Relaxed surfaces of Tl3PmS3 (P21/m)

Miller indices refer to the conventional cell with roughly a = 8.8 Å, b = 4.2 Å, c = 12.1 Å, beta = 93.8°. A slab's termination, or an adsorbate's site, needn't be the most stable one. Unless it was free, the lattice is the bulk crystal's, which may come from another functional.

A (001) slab (2 Pm, 6 S and 6 Tl atoms), relaxed in r2SCAN+rVV10:
14
Lattice="4.1064 0 0 0 8.6099 0 0 0 24.4862" pbc="T T F"
Tl 3.08 4.281 7.85
S 1.027 6.326 8.09
Tl 3.08 8.369 8.096
Tl 1.027 1.846 10.517
S 3.08 4.265 10.803
Pm 1.027 6.216 10.856
S 3.08 8.103 11.078
S 1.027 2.022 13.408
Pm 3.08 3.908 13.63
S 1.027 5.859 13.683
Tl 3.08 8.278 13.969
Tl 1.027 1.755 16.39
S 3.08 3.798 16.397
Tl 1.027 5.843 16.636

A (102) slab (6 Pm, 18 S and 18 Tl atoms), relaxed in r2SCAN+rVV10:
42
Lattice="4.1064 0 0 0 22.0919 0 0 0 33.1292" pbc="T T F"
Tl 3.08 1.811 7.796
Tl 1.027 20.331 9.039
S 1.027 3.348 9.115
Tl 3.08 5.083 10.229
S 3.08 0.09 10.266
Pm 1.027 1.767 11.408
S 1.027 18.906 11.437
Tl 3.08 9.105 12.442
S 3.08 3.247 12.556
Pm 3.08 20.403 12.566
Tl 1.027 5.574 13.417
S 1.027 0.005 13.582
S 1.027 10.702 13.738
Tl 1.027 17.178 13.746
Tl 3.08 12.443 14.825
S 3.08 7.491 14.921
S 3.08 18.944 14.898
Tl 3.08 1.818 15.122
S 1.027 4.176 15.931
Pm 1.027 9.127 16.015
Tl 1.027 20.495 16.264
Tl 3.08 16.387 16.866
Pm 3.08 5.664 17.114
S 3.08 10.614 17.198
Tl 1.027 12.973 18.007
S 1.027 7.3 18.208
S 1.027 17.939 18.231
Tl 1.027 2.348 18.304
S 3.08 4.088 19.392
Tl 3.08 19.705 19.383
S 3.08 14.786 19.547
Tl 3.08 9.216 19.713
S 1.027 11.544 20.573
Pm 1.027 16.479 20.563
Tl 1.027 5.686 20.687
Pm 3.08 13.024 21.721
S 3.08 17.976 21.692
Tl 1.027 9.707 22.9
S 1.027 14.7 22.864
S 3.08 11.443 24.014
Tl 3.08 16.551 24.091
Tl 1.027 12.979 25.333

A (100) slab (4 Pm, 12 S and 12 Tl atoms), relaxed in r2SCAN+rVV10:
28
Lattice="4.1064 0 0 0 11.8059 0 0 0 30.7755" pbc="T T F"
Tl 1.027 6.479 7.898
S 1.027 3.681 8.293
Tl 1.027 0.837 8.441
Tl 3.08 9.812 9.763
S 3.08 6.631 10.082
Pm 3.08 3.769 10.161
S 3.08 1.035 10.561
S 1.027 9.61 11.816
S 1.027 4.043 12.127
Pm 1.027 6.842 12.075
Tl 1.027 1.005 12.612
Tl 3.08 9.883 13.861
S 3.08 6.925 13.955
Tl 3.08 4.04 14.481
Tl 1.027 7.766 16.295
S 1.027 4.881 16.821
Tl 1.027 1.923 16.914
Tl 3.08 10.801 18.163
S 3.08 7.763 18.649
Pm 3.08 4.964 18.701
S 3.08 2.196 18.959
S 1.027 10.771 20.214
Pm 1.027 8.037 20.615
S 1.027 5.175 20.694
Tl 1.027 1.994 21.013
Tl 3.08 10.969 22.334
S 3.08 8.125 22.483
Tl 3.08 5.327 22.878

A (101) slab (4 Pm, 12 S and 12 Tl atoms), relaxed in r2SCAN+rVV10:
28
Lattice="4.1064 0 0 0 15.4785 0 0 0 29.1476" pbc="T T F"
Tl 3.08 5.073 7.859
Tl 1.027 1.279 7.961
S 1.027 6.135 9.582
S 3.08 2.669 9.688
S 1.027 14.67 9.815
Tl 3.08 7.465 11.165
Pm 3.08 0.277 11.342
Pm 1.027 3.932 11.285
Tl 1.027 12.318 11.493
S 1.027 1.584 12.825
S 3.08 4.991 12.821
S 3.08 13.652 13.123
Tl 1.027 6.999 14.339
Tl 3.08 10.619 14.251
Tl 3.08 2.848 14.808
Tl 1.027 14.706 14.896
S 1.027 11.674 16.025
S 1.027 4.856 16.327
S 3.08 8.263 16.323
Tl 3.08 13.008 17.655
Pm 1.027 9.57 17.806
Pm 3.08 5.915 17.863
Tl 1.027 2.382 17.982
S 3.08 10.656 19.333
S 1.027 7.178 19.459
S 3.08 3.712 19.565
Tl 3.08 8.567 21.187
Tl 1.027 4.774 21.289

A (201) slab (6 Pm, 18 S and 18 Tl atoms), relaxed in r2SCAN+rVV10:
42
Lattice="4.1064 0 0 0 26.1495 0 0 0 30.4255" pbc="T T F"
Tl 1.027 3.824 7.883
Tl 3.08 7.513 8.785
S 1.027 1.319 9.122
S 3.08 4.706 9.912
Tl 1.027 24.768 10.135
S 1.027 8.077 10.728
Pm 3.08 1.963 10.88
Pm 1.027 5.502 11.784
Tl 1.027 18.639 11.796
S 3.08 25.62 12.062
Tl 3.08 22.427 12.38
Tl 3.08 8.941 12.605
S 1.027 2.834 12.652
S 1.027 16.137 13.14
S 3.08 6.112 13.546
S 3.08 19.507 13.78
Tl 1.027 0.034 14.049
Tl 1.027 13.46 14.164
S 1.027 22.946 14.352
Pm 3.08 16.848 14.843
Tl 3.08 3.518 14.897
Tl 1.027 7.64 15.528
Pm 1.027 20.46 15.582
S 3.08 14.362 16.073
Tl 3.08 23.848 16.262
Tl 3.08 11.125 16.377
S 1.027 17.801 16.645
S 1.027 5.047 16.88
S 3.08 21.172 17.286
Tl 1.027 2.217 17.82
S 3.08 8.325 17.774
Tl 1.027 14.882 18.045
S 1.027 11.688 18.363
Pm 3.08 5.657 18.642
Tl 3.08 18.669 18.63
Pm 1.027 9.196 19.546
S 3.08 3.082 19.698
Tl 3.08 12.54 20.291
S 1.027 6.453 20.513
S 3.08 9.84 21.304
Tl 1.027 3.646 21.641
Tl 3.08 7.335 22.542

A (20-1) slab (6 Pm, 18 S and 18 Tl atoms), relaxed in r2SCAN+rVV10:
42
Lattice="4.1064 0 0 0 24.0726 0 0 0 32.1696" pbc="T T F"
Tl 1.027 2.97 7.834
S 1.027 5.782 8.65
Tl 1.027 8.536 9.176
S 3.08 2.52 9.888
Pm 3.08 5.219 10.408
S 3.08 7.989 11.319
Tl 1.027 1.913 11.82
Tl 1.027 14.254 11.971
Tl 3.08 11.068 12.129
S 1.027 4.839 12.39
S 1.027 16.964 12.888
Pm 1.027 7.508 13.242
Tl 1.027 19.75 13.447
S 1.027 10.2 13.991
S 3.08 13.715 14.019
Tl 3.08 4.078 14.617
Pm 3.08 16.414 14.649
S 3.08 6.949 15.052
S 3.08 19.135 15.532
Tl 1.027 12.862 15.861
Tl 3.08 9.716 16.004
Tl 1.027 1.322 16.165
Tl 3.08 22.249 16.309
S 1.027 15.976 16.637
S 1.027 4.09 17.118
Pm 1.027 18.697 17.521
Tl 1.027 6.96 17.553
S 3.08 0.838 18.178
S 1.027 21.396 18.151
Tl 3.08 15.361 18.723
Pm 3.08 3.53 18.927
S 3.08 18.146 19.282
S 3.08 6.199 19.78
Tl 1.027 24.043 20.04
Tl 3.08 20.857 20.198
Tl 3.08 9.125 20.35
S 1.027 3.049 20.851
Pm 1.027 5.819 21.762
S 1.027 8.519 22.281
Tl 3.08 2.503 22.994
S 3.08 5.256 23.519
Tl 3.08 8.068 24.336
